Relaxed structures: Pmc21 ScAlN2(010) [wurtzite (10-10)] on Pca21 HfO2(100)

3 cells of ScAlN2(010) on 2 of HfO2(100), with [001] along [010]; the film is strained by +1.6% and +1.1% in the plane and −1.3% along its normal. The learned potential PET-MAD placed the film on the substrate, for up to three pairs of terminations. DFT then relaxed up to 6 Å on each side of the interface, with the rest of the substrate held and the rest of the film rigid, and the same atoms of each slab alone.

The interface (24 Al, 28 Hf, 48 N, 56 O and 24 Sc atoms), relaxed in r2SCAN+rVV10:
180
Lattice="5.0147 0 0 0 10.0742 0 0 0 53.76" pbc="T T F"
O 0.015 3.817 6.51
O 0.015 8.854 6.51
O 2.463 1.127 6.696
O 2.463 6.164 6.696
Hf 1.203 2.534 7.444
Hf 1.203 7.571 7.444
Hf 3.792 4.989 7.626
Hf 3.792 10.026 7.626
O 2.72 3.434 8.313
O 2.72 8.472 8.313
O 0.083 1.286 8.561
O 0.083 6.323 8.561
O 0.11 3.794 9.1
O 0.11 8.831 9.1
O 2.738 0.844 9.438
O 2.738 5.881 9.438
Hf 3.818 2.518 10.035
Hf 3.818 7.554 10.035
Hf 1.179 5.009 10.36
Hf 1.179 10.046 10.36
O 2.18 3.27 10.931
O 2.18 8.307 10.931
O 4.831 1.26 11.352
O 4.831 6.297 11.352
O 4.823 3.772 11.659
O 4.823 8.809 11.659
O 2.146 0.694 12.146
O 2.146 5.731 12.146
Hf 1.165 2.522 12.665
Hf 1.165 7.559 12.665
Hf 3.849 0.003 13.006
Hf 3.849 5.04 13.006
O 2.869 3.213 13.524
O 2.869 8.25 13.524
O 0.203 1.261 14.061
O 0.203 6.298 14.061
O 0.203 3.779 14.221
O 0.203 8.816 14.221
O 2.869 0.694 14.758
O 2.869 5.731 14.758
Hf 3.849 2.522 15.276
Hf 3.849 7.559 15.276
Hf 1.165 0.003 15.617
Hf 1.165 5.04 15.617
O 2.146 3.213 16.135
O 2.146 8.25 16.135
O 4.812 1.261 16.673
O 4.812 6.298 16.673
O 4.812 3.779 16.832
O 4.812 8.816 16.832
O 2.146 0.694 17.369
O 2.146 5.731 17.369
Hf 1.165 2.522 17.887
Hf 1.165 7.559 17.887
Hf 3.849 0.003 18.228
Hf 3.849 5.04 18.228
O 2.869 3.213 18.747
O 2.869 8.25 18.747
O 0.183 1.243 19.203
O 0.177 6.277 19.19
O 0.174 3.785 19.568
O 0.18 8.827 19.553
O 2.87 0.825 19.975
O 2.875 5.846 19.985
Hf 3.868 2.455 20.619
Hf 3.887 7.471 20.597
Hf 1.197 0.046 20.757
Hf 1.164 5.096 20.784
O 2.518 3.724 21.412
O 2.566 8.758 21.409
O 0.511 1.713 21.628
O 0.582 6.843 21.558
O 0.148 4.292 22.533
O 0.175 9.27 22.536
O 3.176 1.599 22.674
O 3.247 6.574 22.704
Hf 1.583 2.837 23.044
Hf 1.663 7.83 23.05
Hf 4.197 0.335 23.859
Hf 4.072 5.391 24.079
O 2.482 9.256 24.201
O 0.867 6.486 24.273
O 0.858 1.528 24.412
O 2.41 4.127 24.354
N 3.872 6.416 25.997
Sc 1.524 10.01 25.979
N 4.349 9.964 26.005
Sc 1.436 3.182 26.111
N 4.385 3.274 26.239
Sc 1.617 6.492 26.177
Al 3.82 8.261 26.905
Al 3.921 1.584 27.021
Al 3.786 4.802 27.135
N 1.923 8.293 27.091
N 2.034 1.509 27.172
N 1.898 4.814 27.266
N 4.445 8.234 28.686
N 4.486 1.5 28.808
Al 1.349 1.504 28.917
N 4.426 4.898 28.884
Al 1.314 8.259 28.866
Al 1.291 4.868 28.992
N 1.752 3.178 29.846
N 1.736 6.59 29.814
N 1.76 9.897 29.814
Sc 3.922 9.894 29.827
Sc 3.909 3.177 29.875
Sc 3.898 6.599 29.854
Sc 1.403 3.196 31.919
Sc 1.403 6.554 31.919
Sc 1.403 9.912 31.919
N 4.252 3.197 31.958
N 4.252 6.555 31.958
N 4.252 9.913 31.958
Al 3.829 1.514 32.862
Al 3.829 4.872 32.862
Al 3.829 8.23 32.862
N 1.949 1.515 32.979
N 1.949 4.873 32.979
N 1.949 8.232 32.979
N 4.457 1.517 34.626
N 4.457 4.875 34.626
N 4.457 8.233 34.626
Al 1.323 1.513 34.743
Al 1.323 4.872 34.743
Al 1.323 8.23 34.743
N 1.743 3.199 35.648
N 1.743 6.557 35.648
N 1.743 9.915 35.648
Sc 3.912 3.196 35.687
Sc 3.912 6.554 35.687
Sc 3.912 9.912 35.687
Sc 1.403 3.196 37.758
N 4.252 3.197 37.797
Sc 1.403 6.554 37.758
N 4.252 6.555 37.797
Sc 1.403 9.912 37.758
N 4.252 9.913 37.797
Al 3.829 1.514 38.701
Al 3.829 4.872 38.701
Al 3.829 8.23 38.701
N 1.949 1.515 38.818
N 1.949 4.873 38.818
N 1.949 8.232 38.818
N 4.457 1.517 40.464
N 4.457 4.875 40.464
N 4.457 8.233 40.464
Al 1.323 1.513 40.582
Al 1.323 4.872 40.582
Al 1.323 8.23 40.582
N 1.743 3.199 41.486
Sc 3.912 3.196 41.525
N 1.743 6.557 41.486
Sc 3.912 6.554 41.525
N 1.743 9.915 41.486
Sc 3.912 9.912 41.525
Sc 1.405 3.2 43.59
N 4.254 3.199 43.631
Sc 1.405 6.558 43.59
N 4.254 6.557 43.631
Sc 1.405 9.916 43.59
N 4.254 9.915 43.631
Al 3.827 1.52 44.505
Al 3.827 4.878 44.505
Al 3.827 8.236 44.505
N 1.955 1.52 44.622
N 1.955 4.879 44.622
N 1.955 8.237 44.622
N 4.469 1.52 46.287
N 4.469 4.878 46.287
N 4.469 8.236 46.287
Al 1.375 1.519 46.43
Al 1.375 4.877 46.43
Al 1.375 8.235 46.43
N 1.836 3.197 47.232
Sc 3.864 3.199 47.245
N 1.836 6.555 47.232
Sc 3.864 6.557 47.245
N 1.836 9.913 47.232
Sc 3.864 9.915 47.245

The strained slab of Pmc21 ScAlN2(010) [wurtzite (10-10)] alone (24 Al, 48 N and 24 Sc atoms), relaxed in r2SCAN+rVV10:
96
Lattice="5.0147 0 0 0 10.0742 0 0 0 34.56" pbc="T T F"
Sc 1.348 3.181 6.725
Sc 1.348 6.539 6.725
Sc 1.348 9.897 6.725
N 4.334 3.181 6.771
N 4.334 6.539 6.771
N 4.334 9.897 6.771
Al 3.859 1.502 7.57
Al 3.859 4.86 7.57
Al 3.859 8.218 7.57
N 1.932 1.502 7.701
N 1.932 4.86 7.701
N 1.932 8.218 7.701
N 4.434 1.502 9.379
N 4.434 4.86 9.379
N 4.434 8.218 9.378
Al 1.294 1.502 9.489
Al 1.294 4.859 9.489
Al 1.294 8.218 9.489
N 1.732 3.18 10.371
Sc 3.894 3.18 10.413
N 1.732 6.538 10.371
Sc 3.894 6.538 10.413
N 1.732 9.897 10.371
Sc 3.894 9.896 10.413
Sc 1.386 3.178 12.477
N 4.235 3.179 12.517
Sc 1.386 6.536 12.477
N 4.235 6.538 12.517
Sc 1.386 9.894 12.477
N 4.235 9.896 12.517
Al 3.812 1.496 13.42
Al 3.812 4.854 13.42
Al 3.812 8.212 13.42
N 1.933 1.498 13.537
N 1.933 4.856 13.537
N 1.933 8.214 13.537
N 4.44 1.499 15.184
N 4.44 4.857 15.184
N 4.44 8.215 15.184
Al 1.306 1.496 15.301
Al 1.306 4.854 15.301
Al 1.306 8.212 15.301
N 1.726 3.181 16.206
Sc 3.895 3.178 16.245
N 1.726 6.539 16.206
Sc 3.895 6.536 16.245
N 1.726 9.897 16.206
Sc 3.895 9.894 16.245
Sc 1.386 3.178 18.316
Sc 1.386 6.536 18.316
Sc 1.386 9.894 18.316
N 4.235 3.179 18.355
N 4.235 6.538 18.355
N 4.235 9.896 18.355
Al 3.812 1.496 19.259
Al 3.812 4.854 19.259
Al 3.812 8.212 19.259
N 1.933 1.498 19.376
N 1.933 4.856 19.376
N 1.933 8.214 19.376
N 4.44 1.499 21.022
N 4.44 4.857 21.022
N 4.44 8.215 21.022
Al 1.306 1.496 21.14
Al 1.306 4.854 21.14
Al 1.306 8.212 21.14
N 1.726 3.181 22.045
N 1.726 6.539 22.045
N 1.726 9.897 22.045
Sc 3.895 3.178 22.083
Sc 3.895 6.536 22.083
Sc 3.895 9.894 22.083
Sc 1.388 3.182 24.148
Sc 1.388 6.54 24.148
Sc 1.388 9.898 24.148
N 4.238 3.181 24.189
N 4.238 6.539 24.189
N 4.238 9.897 24.189
Al 3.811 1.502 25.064
Al 3.811 4.861 25.064
Al 3.811 8.219 25.064
N 1.938 1.503 25.18
N 1.938 4.861 25.18
N 1.938 8.219 25.18
N 4.452 1.502 26.845
N 4.452 4.86 26.845
N 4.452 8.218 26.845
Al 1.358 1.501 26.988
Al 1.358 4.859 26.988
Al 1.358 8.217 26.988
N 1.82 3.179 27.79
Sc 3.847 3.181 27.803
N 1.82 6.537 27.79
Sc 3.847 6.539 27.803
N 1.82 9.895 27.79
Sc 3.847 9.898 27.803
